Relaxed point defects in MnFe14Co (Cmmm)

Each is one defect in a periodic cell, named by the atoms that it adds and removes. Nearby atoms may have rearranged, and its site needn't be the most stable one. Unless it was free, the lattice is the bulk crystal's, which may come from another functional.

One Mn vacancy (Co4Fe56Mn3, net moment 170.3 μB), relaxed in r2SCAN:
63
Lattice="-5.7666 0 8.1062 -5.7666 0 -8.1062 5.7666 -8.1293 0" pbc="T T T"
Fe -2.864 -6.069 -6.099
Fe -2.902 -2.06 -6.099
Fe 0 -6.078 -6.021
Fe -5.767 -2.051 -6.021
Fe -4.313 -6.103 -4.061
Fe -2.883 -4.065 -4.053
Fe 0 -4.065 -4.053
Fe -1.454 -2.026 -4.061
Fe -5.767 0 -4.096
Fe -2.883 0 -4.053
Fe -1.454 -6.103 -4.045
Fe -4.313 -2.026 -4.045
Fe -2.902 -6.069 -2.008
Fe 0 -6.15 -2.028
Fe -1.404 -4.08 -2.038
Fe 1.404 -4.08 -2.038
Fe -7.171 -4.049 -2.038
Fe -4.362 -4.049 -2.038
Fe -2.864 -2.06 -2.008
Fe -5.767 -1.98 -2.028
Fe -7.263 0 -2.048
Fe -4.27 0 -2.048
Fe -10.141 0 -1.897
Fe -1.392 0 -1.897
Fe -4.408 -6.216 0
Fe 4.408 -6.216 0
Fe -1.434 -6.087 0
Fe 1.434 -6.087 0
Co -5.767 -4.086 0
Mn -2.883 -4.065 0
Mn 2.883 -4.065 0
Co 0 -4.043 0
Fe -7.2 -2.042 0
Fe -4.333 -2.042 0
Fe -10.174 -1.914 0
Fe -1.359 -1.914 0
Co -8.589 0 0
Mn -5.767 0 0
Co -2.944 0 0
Fe -10.141 0 1.897
Fe -1.392 0 1.897
Fe -2.902 -6.069 2.008
Fe 0 -6.15 2.028
Fe -1.404 -4.08 2.038
Fe 1.404 -4.08 2.038
Fe -7.171 -4.049 2.038
Fe -4.362 -4.049 2.038
Fe -2.864 -2.06 2.008
Fe -5.767 -1.98 2.028
Fe -7.263 0 2.048
Fe -4.27 0 2.048
Fe -1.454 -6.103 4.045
Fe -4.313 -2.026 4.045
Fe -4.313 -6.103 4.061
Fe -2.883 -4.065 4.053
Fe 0 -4.065 4.053
Fe -1.454 -2.026 4.061
Fe -5.767 0 4.096
Fe -2.883 0 4.053
Fe 0 -6.078 6.021
Fe -5.767 -2.051 6.021
Fe -2.864 -6.069 6.099
Fe -2.902 -2.06 6.099

One Fe vacancy (Co4Fe55Mn4, net moment 171.3 μB), relaxed in r2SCAN:
63
Lattice="-5.7666 0 8.1062 -5.7666 0 -8.1062 5.7666 -8.1293 0" pbc="T T T"
Fe -1.434 -6.097 -8.096
Fe 0.014 -6.153 -6.068
Fe -2.883 -6.047 -6.082
Fe -2.883 -2.117 -6.132
Fe -5.753 -1.976 -6.068
Fe 1.518 -6.207 -4.053
Fe -4.321 -6.083 -4.053
Fe -1.446 -6.083 -4.053
Fe 0 -4.065 -4.053
Fe -2.883 -4.038 -4.053
Fe -4.248 -1.922 -4.053
Fe -5.839 0 -4.053
Fe -4.214 0 -2.133
Fe -1.553 0 -2.133
Fe 0.014 -6.153 -2.038
Fe -2.883 -6.047 -2.024
Fe -7.156 -4.059 -2.041
Fe -4.377 -4.07 -2.041
Fe -1.389 -4.07 -2.041
Fe 1.389 -4.059 -2.041
Fe -2.883 -2.117 -1.974
Fe -5.753 -1.976 -2.038
Fe -10.027 0 -2.024
Fe -7.273 0 -2.024
Fe -4.332 -6.097 -0.01
Fe -1.434 -6.097 -0.01
Fe 1.434 -6.097 0.01
Co -5.767 -4.065 0
Mn -2.883 -4.065 0
Co 0 -4.065 0
Mn 2.883 -4.065 0
Fe -7.201 -2.033 -0.01
Fe -4.332 -2.033 0.01
Fe -1.434 -2.033 0.01
Fe 1.434 -2.033 -0.01
Co -8.65 0 0.019
Mn -5.767 0 0
Co -2.883 0 -0.019
Mn 0 0 0
Fe -0.014 -6.153 2.038
Fe -2.883 -6.012 1.974
Fe -7.156 -4.07 2.041
Fe -4.377 -4.059 2.041
Fe -1.389 -4.059 2.041
Fe 1.389 -4.07 2.041
Fe -2.883 -2.082 2.024
Fe -5.78 -1.976 2.038
Fe -4.26 0 2.024
Fe -1.506 0 2.024
Fe -9.98 0 2.133
Fe -7.319 0 2.133
Fe -1.518 -6.207 4.053
Fe -2.883 -4.092 4.053
Fe 0 -4.065 4.053
Fe -4.321 -2.046 4.053
Fe -1.446 -2.046 4.053
Fe -7.285 -1.922 4.053
Fe -5.694 0 4.053
Fe -2.883 0 4.053
Fe -0.014 -6.153 6.068
Fe -2.883 -6.012 6.132
Fe -2.883 -2.082 6.082
Fe -5.78 -1.976 6.068

One Co vacancy (Co3Fe56Mn4, net moment 171.9 μB), relaxed in r2SCAN:
63
Lattice="-5.7666 0 8.1062 -5.7666 0 -8.1062 5.7666 -8.1293 0" pbc="T T T"
Fe 0.005 -6.158 -6.083
Fe -2.895 -6.069 -6.079
Fe -5.781 -1.989 -6.065
Fe -1.387 -4.135 -6.009
Fe -1.445 -6.095 -4.054
Fe -5.761 -0.002 -4.064
Fe 1.442 -6.094 -4.043
Fe -2.893 -4.061 -4.047
Fe 0.012 -4.061 -4.033
Fe -7.213 -2.032 -4.044
Fe -4.327 -2.036 -4.05
Fe -2.903 -0.003 -4.025
Fe -1.478 -8.05 -2.124
Fe -10.052 -0.009 -2.061
Fe 0.016 -6.117 -2.028
Fe -2.897 -6.049 -2.011
Fe -4.381 -4.062 -2.038
Fe -1.391 -4.066 -2.042
Fe 1.445 -4.036 -1.995
Fe -2.884 -2.081 -2.03
Fe -4.331 -0.029 -1.995
Fe -1.503 -0.001 -2.032
Fe -8.571 -2.018 -1.941
Fe -5.865 -2.025 -1.943
Mn -5.762 -8.107 0
Co 2.879 -8.124 0
Fe -7.225 -6.054 0
Fe -4.342 -6.08 0
Fe -1.42 -6.14 0
Fe 1.447 -6.094 0
Mn -2.865 -4.089 0
Co -0.012 -4.08 0
Co -5.763 -4.031 0
Mn -8.439 -3.813 0
Fe 1.328 -2.085 0
Fe -4.266 -2.037 0
Fe -1.445 -2.028 0
Mn -5.959 -0.215 0
Fe -8.631 -0.102 0
Fe -8.571 -2.018 1.941
Fe -5.865 -2.025 1.943
Fe 0.016 -6.117 2.028
Fe -2.897 -6.049 2.011
Fe -4.381 -4.062 2.038
Fe -1.391 -4.066 2.042
Fe 1.445 -4.036 1.995
Fe -2.884 -2.081 2.03
Fe -4.331 -0.029 1.995
Fe -1.503 -0.001 2.032
Fe -1.478 -8.05 2.124
Fe -10.052 -0.009 2.061
Fe 1.442 -6.094 4.043
Fe -2.893 -4.061 4.047
Fe 0.012 -4.061 4.033
Fe -7.213 -2.032 4.044
Fe -4.327 -2.036 4.05
Fe -2.903 -0.003 4.025
Fe -1.445 -6.095 4.054
Fe -5.761 -0.002 4.064
Fe -1.387 -4.135 6.009
Fe 0.005 -6.158 6.083
Fe -2.895 -6.069 6.079
Fe -5.781 -1.989 6.065
